Relaxed structures: P63mc AlN(10-10) on Pnnm RuP2(001)

4 cells of AlN(10-10) on 2 of RuP2(001), with [1-21-3] along [010]; the film is strained by +2.6% and −5.0% in the plane and +0.9% along its normal. The learned potential PET-MAD placed the film on the substrate, for up to three pairs of terminations. DFT then relaxed up to 6 Å on each side of the interface, with the rest of the substrate held and the rest of the film rigid, and the same atoms of each slab alone.

The interface (56 Al, 56 N, 64 P and 32 Ru atoms), relaxed in r2SCAN+rVV10:
208
Lattice="0 5.8914 0 -10.2093 0 0 0 0 53.76" pbc="T T F"
P -6.881 0.757 6.66
P -1.776 0.757 6.66
Ru -7.658 2.946 6.674
Ru -2.553 2.946 6.674
P -8.435 5.131 6.653
P -3.331 5.131 6.653
P -9.377 2.203 7.94
P -4.273 2.203 7.94
P -5.932 3.684 7.938
P -0.827 3.684 7.938
Ru -10.205 5.889 8.001
Ru -5.1 5.889 8.001
P -6.835 0.748 9.404
P -1.73 0.748 9.404
Ru -7.656 2.946 9.423
Ru -2.552 2.946 9.423
P -8.476 5.144 9.403
P -3.372 5.144 9.403
Ru -10.206 0 10.83
Ru -5.102 0 10.83
P -9.381 2.209 10.841
P -4.276 2.209 10.841
P -5.933 3.681 10.84
P -0.828 3.681 10.84
P -6.829 0.744 12.275
P -1.724 0.744 12.275
Ru -7.657 2.946 12.275
Ru -2.552 2.946 12.275
P -8.485 5.147 12.275
P -3.38 5.147 12.275
Ru -5.105 0 13.72
Ru 0 0 13.72
P -9.381 2.201 13.72
P -4.277 2.201 13.72
P -5.933 3.69 13.72
P -0.828 3.69 13.72
P -6.829 0.744 15.164
P -1.724 0.744 15.164
Ru -7.657 2.946 15.164
Ru -2.552 2.946 15.164
P -8.485 5.147 15.164
P -3.38 5.147 15.164
Ru -5.105 0 16.609
Ru 0 0 16.609
P -9.381 2.201 16.609
P -4.277 2.201 16.609
P -5.933 3.69 16.609
P -0.828 3.69 16.609
P -6.829 0.744 18.053
P -1.724 0.744 18.053
Ru -7.657 2.946 18.053
Ru -2.552 2.946 18.053
P -8.485 5.147 18.053
P -3.38 5.147 18.053
Ru -5.105 0 19.498
Ru 0 0 19.498
P -9.381 2.201 19.498
P -4.277 2.201 19.498
P -5.933 3.69 19.498
P -0.828 3.69 19.498
P -6.829 0.744 20.942
P -1.724 0.744 20.942
Ru -7.657 2.946 20.942
Ru -2.552 2.946 20.942
P -8.485 5.147 20.942
P -3.38 5.147 20.942
Ru -5.105 0 22.387
Ru 0 0 22.387
P -9.381 2.201 22.387
P -4.277 2.201 22.387
P -5.933 3.69 22.387
P -0.828 3.69 22.387
P -1.713 0.744 23.842
Ru -7.664 2.946 23.832
Ru -2.551 2.944 23.835
P -8.485 5.146 23.841
P -3.385 5.15 23.845
P -6.831 0.739 23.856
P -4.301 2.193 25.208
Ru -5.093 5.887 25.247
P -9.364 2.197 25.292
P -5.945 3.704 25.265
P -0.82 3.678 25.258
Ru -10.205 5.885 25.28
P -1.71 0.698 26.746
Ru -2.579 2.923 26.726
Ru -7.651 2.972 26.72
P -3.386 5.125 26.744
P -8.522 5.174 26.809
P -6.856 0.763 26.853
P -4.344 2.203 27.954
Ru -5.081 0.021 28.069
P -0.824 3.694 28.093
Ru -0.047 0.103 28.163
P -9.282 2.258 28.241
P -5.99 3.748 28.237
Al -2.042 2.609 29.939
Al -7.114 5.604 29.936
N -1.17 0.924 29.985
N -8.941 2.537 29.998
N -6.318 3.834 29.996
N -3.865 5.426 30.05
Al -9.917 4.165 30.136
Al -4.716 1.135 30.218
Al -9.847 1.163 30.938
N -3.689 2.474 30.942
Al -7.315 2.6 30.928
Al -4.684 4.08 30.934
N -8.794 5.451 30.867
Al -2.212 5.574 30.859
N -6.36 1.003 31.059
N -1.258 3.938 31.077
N -2.5 0.24 32.701
N -10.142 1.706 32.719
Al -3.418 1.891 32.741
N -7.616 3.197 32.69
N -5.055 4.633 32.717
Al -8.54 4.858 32.713
Al -5.998 0.398 32.781
Al -0.902 3.36 32.781
N -7.603 0.241 33.691
Al -0.905 0.41 33.65
N -5.035 1.708 33.678
Al -8.554 1.897 33.663
N -2.497 3.184 33.705
Al -6.007 3.351 33.657
N -10.13 4.664 33.676
Al -3.447 4.839 33.653
N -1.216 0.97 35.436
N -8.873 2.443 35.436
N -6.321 3.916 35.436
N -3.768 5.389 35.436
Al -4.723 1.149 35.451
Al -2.17 2.622 35.451
Al -9.827 4.095 35.451
Al -7.275 5.568 35.451
N -6.321 0.97 36.392
Al -9.827 1.149 36.377
N -3.768 2.443 36.392
Al -7.275 2.622 36.377
N -1.216 3.916 36.392
Al -4.723 4.095 36.377
N -8.873 5.389 36.392
Al -2.17 5.568 36.377
N -2.492 0.234 38.146
N -10.149 1.707 38.146
N -7.597 3.18 38.146
N -5.044 4.652 38.146
Al -5.999 0.413 38.161
Al -3.446 1.886 38.161
Al -0.894 3.359 38.161
Al -8.551 4.831 38.161
N -7.597 0.234 39.102
Al -0.894 0.413 39.088
N -5.044 1.707 39.102
Al -8.551 1.886 39.088
N -2.492 3.179 39.102
Al -5.999 3.359 39.088
N -10.149 4.652 39.102
Al -3.446 4.832 39.088
N -1.216 0.97 40.857
Al -4.723 1.149 40.872
N -8.873 2.443 40.857
Al -2.17 2.622 40.872
N -6.321 3.916 40.857
Al -9.827 4.095 40.872
N -3.768 5.389 40.857
Al -7.275 5.568 40.872
N -6.321 0.97 41.813
Al -9.827 1.149 41.798
N -3.768 2.443 41.813
Al -7.275 2.622 41.798
N -1.216 3.916 41.813
Al -4.723 4.095 41.798
N -8.873 5.389 41.813
Al -2.17 5.568 41.798
N -2.496 0.241 43.569
Al -6.005 0.423 43.59
N -10.153 1.714 43.569
Al -3.453 1.896 43.59
N -7.601 3.187 43.569
Al -0.9 3.369 43.59
N -5.048 4.66 43.569
Al -8.557 4.842 43.59
N -7.598 0.235 44.518
Al -0.886 0.399 44.468
N -5.045 1.708 44.518
Al -8.543 1.872 44.468
N -2.493 3.181 44.518
Al -5.991 3.345 44.468
N -10.15 4.654 44.518
Al -3.439 4.818 44.468
N -1.233 0.998 46.295
N -8.89 2.471 46.295
N -6.338 3.944 46.295
N -3.786 5.417 46.295
Al -4.74 1.179 46.374
Al -2.187 2.652 46.374
Al -9.844 4.125 46.374
Al -7.292 5.598 46.374
Al -9.761 1.032 46.974
Al -7.208 2.505 46.974
Al -4.656 3.978 46.974
Al -2.104 5.45 46.974
N -6.337 1 47.189
N -3.785 2.473 47.189
N -1.233 3.946 47.189
N -8.89 5.419 47.189

The strained slab of P63mc AlN(10-10) alone (56 Al and 56 N atoms), relaxed in r2SCAN+rVV10:
112
Lattice="0 5.8914 0 -10.2093 0 0 0 0 30.24" pbc="T T F"
N -1.234 0.995 6.537
N -8.892 2.468 6.537
N -6.339 3.94 6.537
N -3.787 5.413 6.537
Al -4.655 1.025 6.763
Al -2.103 2.498 6.763
Al -9.76 3.97 6.763
Al -7.208 5.443 6.763
N -6.34 0.996 7.445
Al -9.847 1.176 7.355
N -3.787 2.468 7.445
Al -7.295 2.649 7.355
N -1.235 3.941 7.445
Al -4.742 4.121 7.355
N -8.892 5.414 7.445
Al -2.19 5.594 7.355
N -2.496 0.233 9.214
N -10.153 1.706 9.214
N -7.601 3.179 9.214
N -5.048 4.652 9.214
Al -5.996 0.4 9.265
Al -3.443 1.873 9.265
Al -0.891 3.346 9.265
Al -8.548 4.819 9.265
Al -0.904 0.422 10.145
Al -8.561 1.895 10.144
Al -6.009 3.368 10.145
Al -3.456 4.841 10.144
N -7.603 0.237 10.173
N -5.051 1.71 10.173
N -2.498 3.183 10.173
N -10.155 4.656 10.173
N -1.219 0.969 11.93
Al -4.726 1.148 11.945
N -8.876 2.442 11.93
Al -2.173 2.621 11.945
N -6.324 3.915 11.93
Al -9.83 4.094 11.945
N -3.771 5.387 11.93
Al -7.278 5.566 11.945
N -6.324 0.969 12.886
Al -9.83 1.148 12.871
N -3.771 2.442 12.886
Al -7.278 2.621 12.871
N -1.219 3.914 12.886
Al -4.726 4.094 12.871
N -8.876 5.387 12.886
Al -2.173 5.566 12.871
N -2.495 0.232 14.641
N -10.152 1.705 14.641
N -7.6 3.178 14.641
N -5.048 4.651 14.641
Al -6.002 0.411 14.656
Al -3.449 1.884 14.656
Al -0.897 3.357 14.656
Al -8.554 4.83 14.656
N -7.6 0.232 15.597
Al -0.897 0.411 15.582
N -5.048 1.705 15.597
Al -8.554 1.884 15.582
N -2.495 3.178 15.597
Al -6.002 3.357 15.582
N -10.152 4.651 15.597
Al -3.45 4.83 15.582
N -1.219 0.969 17.351
Al -4.726 1.148 17.366
N -8.876 2.442 17.351
Al -2.173 2.621 17.366
N -6.324 3.915 17.351
Al -9.83 4.094 17.366
N -3.771 5.387 17.351
Al -7.278 5.566 17.366
N -6.324 0.969 18.307
Al -9.83 1.148 18.293
N -3.771 2.442 18.307
Al -7.278 2.621 18.293
N -1.219 3.914 18.307
Al -4.726 4.094 18.293
N -8.876 5.387 18.307
Al -2.173 5.566 18.293
N -2.499 0.24 20.064
Al -6.008 0.422 20.084
N -10.156 1.713 20.064
Al -3.456 1.895 20.084
N -7.604 3.185 20.064
Al -0.903 3.368 20.084
N -5.051 4.658 20.064
Al -8.56 4.84 20.084
N -7.601 0.234 21.012
Al -0.89 0.398 20.962
N -5.049 1.706 21.012
Al -8.547 1.871 20.962
N -2.496 3.179 21.012
Al -5.994 3.344 20.962
N -10.153 4.652 21.012
Al -3.442 4.816 20.962
N -1.236 0.997 22.789
N -8.893 2.47 22.789
N -6.341 3.943 22.789
N -3.789 5.415 22.789
Al -4.743 1.177 22.868
Al -2.191 2.65 22.868
Al -9.847 4.123 22.868
Al -7.295 5.596 22.868
Al -9.764 1.031 23.468
Al -7.211 2.503 23.468
Al -4.659 3.976 23.468
Al -2.107 5.449 23.468
N -6.34 0.999 23.683
N -3.788 2.472 23.683
N -1.236 3.945 23.683
N -8.893 5.418 23.683
